Relaxed point defects in Te3Ca2Se4Li10 (P-3m1)

Each is one defect in a periodic cell, named by the atoms that it adds and removes. Nearby atoms may have rearranged, and its site needn't be the most stable one. Unless it was free, the lattice is the bulk crystal's, which may come from another functional.

One Se vacancy (Ca14Li70Se27Te21), relaxed in r2SCAN+rVV10:
132
Lattice="8.7054 7.5391 0 -19.5871 -3.7695 0 -2.1763 -3.7695 24.9281" pbc="T T T"
Te -13.061 0.001 0.007
Te -8.707 0.003 0.004
Te -4.349 0 0.004
Te 0 0 0.004
Te -6.528 3.766 0.007
Te -2.174 3.772 0.007
Te 2.174 3.766 0.004
Ca -15.243 -1.263 1.886
Ca -6.529 -1.257 1.875
Ca -10.883 -1.246 1.886
Ca -8.711 2.516 1.888
Ca -4.343 2.509 1.886
Ca 0 2.507 1.889
Ca 6.534 6.286 1.889
Te -17.425 -2.521 3.787
Te -13.058 -2.513 3.762
Te -2.163 1.249 3.787
Te -10.882 1.273 3.787
Te -6.526 1.255 3.759
Te -0.001 5.029 3.76
Te 4.35 5.024 3.76
Li -13.06 0.001 4.787
Li -8.703 0.003 4.786
Li -4.351 -0.003 4.786
Li -6.529 3.767 4.787
Li -2.175 3.771 4.787
Li 2.173 3.769 4.786
Li 0 0 4.891
Li -17.375 -2.494 6.573
Li -13.058 -2.513 6.557
Li -8.704 -2.507 6.552
Li -10.882 1.216 6.573
Li -6.524 1.253 6.551
Li -2.211 1.278 6.573
Li 4.347 5.024 6.552
Se -15.229 -3.771 7.365
Se -13.063 -0.004 7.365
Se -8.703 -0.006 7.365
Se -4.358 0 7.365
Se -2.179 3.776 7.365
Se 2.18 3.773 7.365
Li -15.23 -1.255 8.2
Li -10.883 -1.262 8.2
Li -6.529 -1.257 8.197
Li -2.215 -1.279 8.18
Li -8.666 2.49 8.18
Li -4.357 2.516 8.2
Li 0 2.558 8.181
Li 0 0 9.828
Li -15.236 -3.767 9.934
Li -13.055 0 9.934
Li -8.708 -0.001 9.933
Li -4.352 0.002 9.933
Li -2.179 3.767 9.934
Li 2.178 3.767 9.933
Se -2.169 -1.252 10.74
Se -8.713 2.517 10.74
Se 0 2.504 10.74
Se -15.234 -1.256 10.762
Se -10.881 -1.257 10.762
Se -6.529 -1.257 10.761
Se -4.353 2.513 10.762
Li -13.058 -2.513 11.592
Li -8.705 -2.515 11.585
Li -2.165 1.25 11.578
Li 2.165 1.25 11.578
Li -10.882 1.27 11.578
Li -6.531 1.257 11.585
Li 4.354 5.027 11.586
Li -17.413 -5.025 13.319
Li -15.236 -1.257 13.328
Li -10.882 -1.255 13.328
Li -6.529 -1.257 13.329
Li -2.174 -1.255 13.319
Li -4.351 2.512 13.328
Li 0 2.51 13.319
Se -13.058 -2.513 14.159
Se -8.705 -2.515 14.155
Se -4.351 -2.512 14.155
Se -10.882 1.258 14.152
Se -6.531 1.257 14.155
Se -2.175 1.255 14.152
Se 2.175 1.256 14.153
Li -15.235 -3.77 14.986
Li -10.881 -3.77 14.986
Li -13.058 0.001 14.986
Li -8.706 0.001 14.985
Li -4.351 0 14.985
Li 0 0 14.986
Li 2.176 3.769 14.985
Li -13.058 -2.513 16.728
Li -8.705 -2.514 16.726
Li -4.352 -2.513 16.726
Li -10.882 1.257 16.725
Li -6.53 1.257 16.726
Li -2.176 1.256 16.725
Li 2.176 1.256 16.725
Se -15.235 -3.769 17.557
Se -10.881 -3.77 17.557
Se -13.058 0 17.557
Se -8.706 0 17.557
Se -4.352 0 17.557
Se 0 0 17.557
Se 2.177 3.769 17.557
Li -17.411 -5.026 18.365
Li -10.882 -1.256 18.365
Li -6.529 -1.256 18.365
Li -2.176 -1.256 18.365
Li -4.353 2.513 18.365
Li 0 2.513 18.365
Li 4.353 2.513 18.365
Li -15.235 -3.769 20.14
Li -10.882 -3.77 20.14
Li -6.529 -3.769 20.139
Li -13.058 0 20.14
Li -8.706 0 20.139
Li -4.352 0 20.139
Li 0.001 0 20.14
Te -17.41 -5.027 21.168
Te -13.059 -5.026 21.168
Te -10.882 -1.257 21.168
Te -6.529 -1.256 21.168
Te -2.175 -1.256 21.168
Te 0 2.513 21.168
Te 4.352 2.514 21.168
Ca -19.585 -6.284 23.053
Ca -13.06 -2.514 23.052
Ca -8.704 -2.513 23.053
Ca -4.352 -2.51 23.052
Ca -6.529 1.257 23.055
Ca -2.177 1.257 23.053
Ca 2.176 1.256 23.053
